Relaxed crystal structures

GdBC (Cmmm), relaxed in r2SCAN:
{"group": "Cmmm", "cell": {"a": 3.43, "b": 18.59, "c": 3.57}, "sites": [["Gd", "4j", 0, 0.1515, 0.5], ["B", "4i", 0, 0.2774, 0], ["C", "4i", 0, 0.357, 0]]}

GdYB4C4 (P4/m), relaxed in r2SCAN:
{"group": "P4/m", "cell": {"a": 5.343, "c": 3.616}, "sites": [["Gd", "1a", 0, 0, 0], ["Y", "1c", 0.5, 0.5, 0], ["B", "4k", 0.3636, 0.8628, 0.5], ["C", "4k", 0.1623, 0.6614, 0.5]]}

GdScB4C4 (P4/m), relaxed in r2SCAN:
{"group": "P4/m", "cell": {"a": 5.312, "c": 3.478}, "sites": [["Gd", "1a", 0, 0, 0], ["Sc", "1c", 0.5, 0.5, 0], ["B", "4k", 0.3663, 0.8609, 0.5], ["C", "4k", 0.1641, 0.6607, 0.5]]}

GdYB4C4 (I422), relaxed in r2SCAN:
{"group": "I422", "cell": {"a": 5.336, "c": 7.279}, "sites": [["Gd", "2a", 0, 0, 0], ["Y", "2b", 0, 0, 0.5], ["B", "8j", 0.3633, 0.8633, 0.25], ["C", "8j", 0.1623, 0.6623, 0.25]]}

GdAl4C4 (P-3m1), relaxed in r2SCAN:
{"group": "P-3m1", "cell": {"a": 3.418, "c": 11.157}, "sites": [["Gd", "1a", 0, 0, 0], ["Al", "2d", "2/3", "1/3", 0.2148], ["Al", "2d", "1/3", "2/3", 0.4174], ["C", "2d", "1/3", "2/3", 0.1424], ["C", "2d", "2/3", "1/3", 0.391]]}

GdAl2Si2C4 (P-3m1), relaxed in r2SCAN:
{"group": "P-3m1", "cell": {"a": 3.304, "c": 11.053}, "sites": [["Gd", "1a", 0, 0, 0], ["Si", "2d", "2/3", "1/3", 0.2206], ["Al", "2d", "1/3", "2/3", 0.4151], ["C", "2d", "1/3", "2/3", 0.1647], ["C", "2d", "2/3", "1/3", 0.3875]]}
